Relaxed structures from a DFT study of one In atom on free-standing graphene with a four-atom hole (one C and its three neighbours)

They can include metastable forms and reference structures, such as a clean host or a free molecule. Learned potentials proposed many of the starting structures, and made any amorphous part.

A slab (C68In), relaxed in r2SCAN+rVV10:
69
Lattice="14.7285 0 0 -7.3642 12.7552 0 0 0 14" pbc="T T F"
C 7.359 10.338 5.932
C 7.362 0.007 5.996
C 2.082 1.224 5.963
C 12.632 1.225 5.965
C 4.8 1.398 5.976
C 7.361 1.422 5.978
C 9.922 1.4 5.977
C 3.491 2.029 5.97
C 11.231 2.03 5.971
C -0.875 2.094 5.976
C 0.867 2.091 5.975
C 6.085 2.118 5.97
C 8.636 2.119 5.97
C -1.165 3.508 5.992
C 1.16 3.511 5.992
C 3.601 3.474 5.973
C 6.112 3.541 5.962
C 8.609 3.541 5.962
C 11.122 3.475 5.973
C -2.408 4.215 5.988
C 2.402 4.214 5.989
C 4.868 4.23 5.968
C 9.854 4.231 5.968
C -0.001 4.294 6.001
C 7.361 4.262 5.959
C -2.446 5.657 5.999
C -0.002 5.687 6.013
C 2.442 5.659 6
C 4.902 5.68 5.974
C 7.361 5.702 5.958
C 9.821 5.681 5.973
C -3.681 6.388 5.991
C -1.233 6.387 6.015
C 1.23 6.388 6.015
C 3.677 6.388 5.992
C 6.142 6.437 5.965
C 8.581 6.439 5.964
C -3.695 7.823 6.003
C -1.23 7.801 6.023
C 1.228 7.802 6.025
C 3.691 7.822 6.004
C 6.162 7.909 5.969
C 8.562 7.908 5.968
C -2.456 8.51 6.019
C -0.001 8.512 6.029
C 2.454 8.51 6.021
C -4.925 8.58 5.993
C 4.921 8.58 5.995
C 7.362 8.725 5.958
C -2.444 9.922 6.019
C 0 9.931 6.026
C 2.443 9.925 6.021
C -4.908 10.006 6.004
C 4.905 10.005 6.006
C -3.654 10.621 6.008
C -1.227 10.64 6.019
C 1.224 10.642 6.021
C 3.653 10.622 6.012
C -5.991 10.984 5.978
C 5.994 10.973 5.98
C -3.756 12.017 5.997
C 3.752 12.022 5.999
C -1.254 12.057 6.005
C 1.248 12.058 6.006
C -5.135 12.47 5.968
C 5.121 12.485 5.971
C -2.524 12.746 5.995
C 2.517 12.748 5.996
In 7.451 12.112 8.068

A slab (C68In), relaxed in r2SCAN+rVV10:
69
Lattice="14.7285 0 0 -7.3642 12.7552 0 0 0 14" pbc="T T F"
C 7.367 0.001 5.808
C 2.081 1.202 5.809
C 12.648 1.23 5.808
C 4.805 1.391 5.809
C 7.368 1.415 5.809
C 9.927 1.394 5.809
C 3.498 2.02 5.809
C 11.244 2.024 5.811
C -0.87 2.089 5.809
C 0.873 2.082 5.809
C 6.091 2.112 5.809
C 8.643 2.113 5.809
C -1.161 3.504 5.81
C 1.166 3.498 5.81
C 3.608 3.465 5.81
C 6.118 3.533 5.81
C 8.616 3.535 5.81
C 11.13 3.468 5.811
C -2.401 4.209 5.811
C 2.408 4.205 5.81
C 4.875 4.223 5.81
C 9.86 4.226 5.81
C 0.005 4.287 5.81
C 7.369 4.256 5.81
C 2.447 5.649 5.809
C -2.442 5.652 5.811
C 0.004 5.679 5.81
C 4.91 5.673 5.81
C 7.37 5.696 5.81
C 9.825 5.674 5.81
C -3.674 6.384 5.811
C -1.228 6.381 5.81
C 1.236 6.379 5.809
C 3.684 6.381 5.809
C 6.15 6.432 5.809
C 8.587 6.432 5.81
C -3.689 7.816 5.81
C -1.228 7.793 5.81
C 1.231 7.793 5.808
C 3.699 7.815 5.809
C 6.171 7.903 5.809
C 8.567 7.905 5.811
C -2.452 8.502 5.81
C 0.004 8.505 5.809
C 2.456 8.502 5.808
C -4.92 8.576 5.81
C 4.93 8.567 5.81
C 7.374 8.729 5.811
C -2.443 9.917 5.809
C 0.002 9.923 5.808
C 2.439 9.912 5.812
C -4.909 10 5.81
C 4.918 10.001 5.805
C 7.392 10.35 5.807
C -3.649 10.615 5.809
C -1.224 10.635 5.808
C 1.227 10.633 5.808
C 3.655 10.614 5.815
C -5.987 10.974 5.808
C 6.002 10.987 5.811
C -3.754 12.012 5.809
C -1.251 12.05 5.808
C 3.756 12.014 5.805
C 1.252 12.051 5.808
C -5.136 12.456 5.808
C 5.148 12.461 5.808
C -2.52 12.739 5.809
C 2.518 12.745 5.81
In 5.019 11.368 8.195

A slab (C68In), relaxed in r2SCAN+rVV10:
69
Lattice="14.7285 0 0 -7.3642 12.7552 0 0 0 14" pbc="T T F"
C 7.358 10.338 5.932
C 7.362 0.007 5.982
C 2.082 1.224 5.963
C 12.632 1.225 5.966
C 4.799 1.398 5.981
C 7.361 1.422 5.984
C 9.922 1.4 5.982
C 3.491 2.029 5.976
C 11.231 2.03 5.977
C -0.875 2.094 5.97
C 0.866 2.091 5.97
C 6.084 2.118 5.983
C 8.636 2.119 5.984
C -1.165 3.508 5.974
C 1.159 3.511 5.975
C 3.6 3.474 5.977
C 6.112 3.541 5.982
C 8.609 3.541 5.982
C 11.122 3.475 5.976
C -2.408 4.215 5.973
C 2.401 4.214 5.974
C 4.868 4.23 5.98
C 9.854 4.231 5.978
C -0.001 4.294 5.971
C 7.361 4.262 5.981
C -2.447 5.657 5.968
C -0.002 5.687 5.965
C 2.442 5.659 5.971
C 4.902 5.68 5.978
C 7.361 5.702 5.977
C 9.821 5.681 5.975
C -3.681 6.388 5.97
C -1.233 6.387 5.963
C 1.23 6.388 5.965
C 3.676 6.388 5.975
C 6.141 6.436 5.976
C 8.581 6.439 5.974
C -3.695 7.823 5.971
C -1.23 7.801 5.962
C 1.228 7.802 5.965
C 3.69 7.822 5.977
C 6.161 7.909 5.973
C 8.561 7.908 5.971
C -2.456 8.51 5.967
C -0.001 8.512 5.962
C 2.453 8.51 5.973
C -4.925 8.58 5.977
C 4.921 8.58 5.983
C 7.362 8.724 5.963
C -2.444 9.922 5.971
C 0 9.931 5.967
C 2.443 9.925 5.978
C -4.908 10.006 5.986
C 4.905 10.005 5.992
C -3.654 10.621 5.979
C -1.227 10.64 5.971
C 1.224 10.642 5.975
C 3.652 10.622 5.987
C -5.992 10.984 5.973
C 5.994 10.973 5.976
C -3.756 12.017 5.981
C 3.752 12.022 5.986
C -1.254 12.057 5.979
C 1.248 12.058 5.982
C -5.136 12.47 5.964
C 5.121 12.485 5.969
C -2.524 12.746 5.983
C 2.517 12.748 5.986
In 7.462 12.106 8.068

A slab (C68In, net moment 1 μB), relaxed in r2SCAN+rVV10:
69
Lattice="14.7285 0 0 -7.3642 12.7552 0 0 0 14" pbc="T T F"
C 12.364 1.216 6.427
C 13.568 1.943 6.414
C 7.235 10.101 6.428
C 5.923 10.777 6.427
C 8.466 10.781 6.415
C 4.93 12.498 6.424
C 9.848 1.37 6.507
C 11.105 2.012 6.464
C 8.628 3.539 6.518
C 11.097 3.459 6.467
C 9.859 4.226 6.47
C 12.32 4.162 6.523
C 7.378 5.704 6.518
C 9.823 5.672 6.476
C 8.589 6.426 6.471
C 11.041 6.375 6.526
C 6.11 7.845 6.508
C 8.543 7.881 6.467
C 4.867 8.516 6.539
C 7.294 8.612 6.465
C 9.764 8.59 6.523
C 4.82 9.936 6.497
C 3.565 10.563 6.532
C 3.65 11.963 6.496
C 2.444 12.714 6.538
C 8.63 2.115 6.553
C -1.166 3.385 6.579
C 7.404 4.276 6.565
C -2.454 5.614 6.565
C -1.242 6.331 6.642
C 6.146 6.418 6.554
C -3.729 7.824 6.566
C 3.65 7.792 6.622
C -2.503 8.515 6.643
C 2.37 9.872 6.607
C -5.016 10.053 6.581
C 1.161 10.602 6.65
C 1.208 12.021 6.621
C 7.367 -0.001 6.694
C 7.405 1.42 6.664
C 6.187 3.573 6.698
C -0.01 5.592 6.739
C 4.932 5.703 6.665
C 3.682 6.382 6.696
C -1.273 7.769 6.661
C 1.179 7.751 6.705
C -0.051 8.475 6.696
C 2.397 8.46 6.651
C -0.062 9.902 6.704
C -2.526 9.951 6.741
C 6.2 2.152 6.768
C 0.028 4.16 6.806
C 4.964 4.295 6.769
C 2.463 5.662 6.805
C 1.208 6.333 6.768
C -1.277 10.636 6.766
C -3.748 10.7 6.808
C -1.23 12.058 6.803
In 0.478 0.276 6.859
C 4.939 0.035 6.972
C 4.993 1.458 6.973
C 3.759 3.596 6.974
C 2.499 4.261 6.974
C 3.819 2.205 7.141
C 1.284 3.512 7.108
C -3.681 12.112 7.11
C 2.647 1.529 7.503
C 2.598 0.115 7.586
C 1.398 2.192 7.581

A slab (C68In), relaxed in r2SCAN+rVV10:
69
Lattice="14.7285 0 0 -7.3642 12.7552 0 0 0 14" pbc="T T F"
C 2.085 1.227 5.935
C 7.349 0.007 5.995
C 12.613 1.216 5.966
C 4.791 1.4 5.977
C 7.349 1.423 5.983
C 9.909 1.399 5.98
C 3.483 2.031 5.964
C 11.215 2.027 5.975
C -0.894 2.092 5.968
C 0.853 2.091 5.976
C 6.072 2.118 5.976
C 8.621 2.119 5.978
C -1.177 3.508 5.988
C 1.146 3.518 5.994
C 3.59 3.478 5.97
C 6.1 3.542 5.969
C 8.596 3.542 5.973
C 11.107 3.476 5.978
C -2.423 4.215 5.987
C 2.389 4.217 5.984
C 4.855 4.231 5.969
C 9.84 4.23 5.976
C -0.015 4.294 5.993
C 7.347 4.262 5.97
C -2.46 5.659 5.992
C -0.015 5.691 5.996
C 2.429 5.661 5.986
C 4.89 5.683 5.972
C 7.348 5.705 5.97
C 9.807 5.683 5.979
C -1.246 6.388 5.998
C 1.215 6.389 5.995
C 3.664 6.39 5.98
C 6.129 6.438 5.97
C 8.566 6.44 5.974
C 11.033 6.389 5.989
C -3.711 7.826 5.997
C -1.243 7.803 6.003
C 1.215 7.804 5.998
C 3.678 7.825 5.984
C 6.15 7.913 5.972
C 8.547 7.913 5.978
C -2.47 8.511 6.005
C -0.014 8.513 6.005
C 2.441 8.509 5.994
C -4.942 8.581 5.993
C 4.91 8.582 5.98
C 7.346 8.731 5.971
C -2.456 9.924 6.01
C -0.012 9.933 6.007
C 2.432 9.926 5.997
C -4.927 10.013 5.996
C 4.897 10.009 5.984
C 7.339 10.352 5.963
C -3.667 10.623 6.007
C -1.24 10.641 6.011
C 1.21 10.642 6.002
C 3.639 10.622 5.992
C -6.009 10.98 5.97
C 5.98 10.971 5.973
C -3.761 12.016 6.008
C 3.738 12.023 5.99
C -1.264 12.057 6.004
C 1.236 12.059 5.997
C -5.15 12.466 5.982
C 5.107 12.479 5.976
C -2.535 12.744 5.999
C 2.503 12.746 5.99
In 0.583 0.253 8.065

A slab (C68In, net moment 1 μB), relaxed in r2SCAN+rVV10:
69
Lattice="14.7285 0 0 -7.3642 12.7552 0 0 0 14" pbc="T T F"
C 2.594 0.118 6.419
C 1.394 2.196 6.427
C 2.643 1.532 6.51
C 3.812 2.207 6.883
C 1.279 3.514 6.905
C -3.687 12.114 6.897
C 4.931 0.036 7.044
In 0.471 0.277 7.137
C 4.986 1.459 7.051
C 3.751 3.597 7.055
C 2.492 4.261 7.05
C 0.021 4.161 7.202
C 2.455 5.663 7.22
C -1.285 10.636 7.244
C -3.756 10.701 7.193
C -1.238 12.058 7.212
C 7.36 -0.001 7.321
C 6.193 2.153 7.258
C 6.18 3.574 7.329
C 4.956 4.295 7.261
C -0.017 5.592 7.272
C 1.2 6.333 7.251
C 3.674 6.383 7.329
C -1.282 7.769 7.346
C 1.171 7.751 7.311
C -0.059 8.475 7.316
C -0.07 9.902 7.307
C -2.534 9.952 7.264
C 7.397 1.421 7.355
C -1.174 3.385 7.42
C -2.462 5.614 7.433
C 4.924 5.704 7.361
C -1.25 6.331 7.363
C -3.738 7.824 7.431
C 3.641 7.792 7.394
C -2.512 8.516 7.359
C 2.389 8.46 7.363
C 2.361 9.872 7.399
C -5.024 10.054 7.415
C 1.152 10.603 7.359
C 1.2 12.021 7.387
C 9.841 1.37 7.494
C 11.098 2.011 7.532
C 8.623 2.115 7.458
C 8.621 3.539 7.493
C 11.089 3.458 7.53
C 9.852 4.227 7.531
C 12.312 4.162 7.474
C 7.397 4.276 7.454
C 7.371 5.705 7.495
C 9.815 5.672 7.523
C 6.138 6.419 7.463
C 8.581 6.428 7.531
C 11.033 6.376 7.47
C 6.102 7.846 7.499
C 8.535 7.883 7.53
C 4.859 8.517 7.468
C 7.286 8.615 7.532
C 9.755 8.591 7.472
C 4.812 9.937 7.499
C 3.557 10.563 7.464
C 3.643 11.963 7.498
C 2.436 12.714 7.462
C 12.357 1.215 7.566
C 13.561 1.942 7.581
C 7.226 10.104 7.565
C 5.913 10.782 7.566
C 8.457 10.782 7.577
C 4.924 12.494 7.567

A slab (C68In), relaxed in r2SCAN+rVV10:
69
Lattice="14.7285 0 0 -7.3642 12.7552 0 0 0 14" pbc="T T F"
In 0.625 0.259 5.927
C 12.613 1.207 8.035
C 4.791 1.391 8.041
C 7.349 1.414 8.037
C 9.91 1.39 8.032
C 3.484 2.022 8.046
C 11.216 2.018 8.027
C -0.893 2.083 8.027
C 0.853 2.082 8.022
C 6.073 2.109 8.04
C 8.621 2.11 8.034
C -1.177 3.499 7.999
C 1.147 3.51 7.998
C 3.59 3.469 8.033
C 6.101 3.533 8.038
C 8.596 3.533 8.029
C 11.107 3.467 8.015
C -2.423 4.206 7.998
C 2.389 4.208 8.011
C 4.855 4.222 8.033
C 9.841 4.221 8.017
C -0.014 4.285 7.992
C 7.348 4.253 8.031
C -2.46 5.649 7.991
C -0.015 5.682 7.989
C 2.43 5.653 8.007
C 4.891 5.674 8.025
C 7.348 5.696 8.026
C 9.808 5.673 8.009
C -1.246 6.379 7.988
C 1.216 6.38 7.997
C 3.664 6.381 8.016
C 6.129 6.429 8.026
C 8.567 6.431 8.016
C 11.033 6.38 7.997
C -3.71 7.817 7.996
C -1.242 7.794 7.993
C 1.216 7.795 8.002
C 3.679 7.816 8.016
C 6.151 7.905 8.024
C 8.547 7.904 8.014
C -2.47 8.502 7.996
C -0.014 8.504 8.001
C 2.442 8.5 8.012
C -4.942 8.572 8.002
C 4.91 8.573 8.021
C 7.347 8.722 8.024
C -2.456 9.915 8.005
C -0.012 9.924 8.012
C 2.432 9.917 8.019
C -4.927 10.004 8.007
C 4.898 10 8.021
C 7.339 10.344 8.036
C -3.667 10.614 8.008
C -1.239 10.631 8.013
C 1.211 10.633 8.021
C 3.639 10.613 8.023
C -6.008 10.971 8.033
C 5.981 10.963 8.03
C -3.761 12.007 8.012
C -1.263 12.048 8.025
C 1.236 12.05 8.03
C 3.738 12.014 8.026
C -5.15 12.456 8.029
C 5.107 12.47 8.031
C -2.535 12.735 8.026
C 2.504 12.737 8.031
C -0.014 12.753 8.033
C 2.086 1.218 8.073
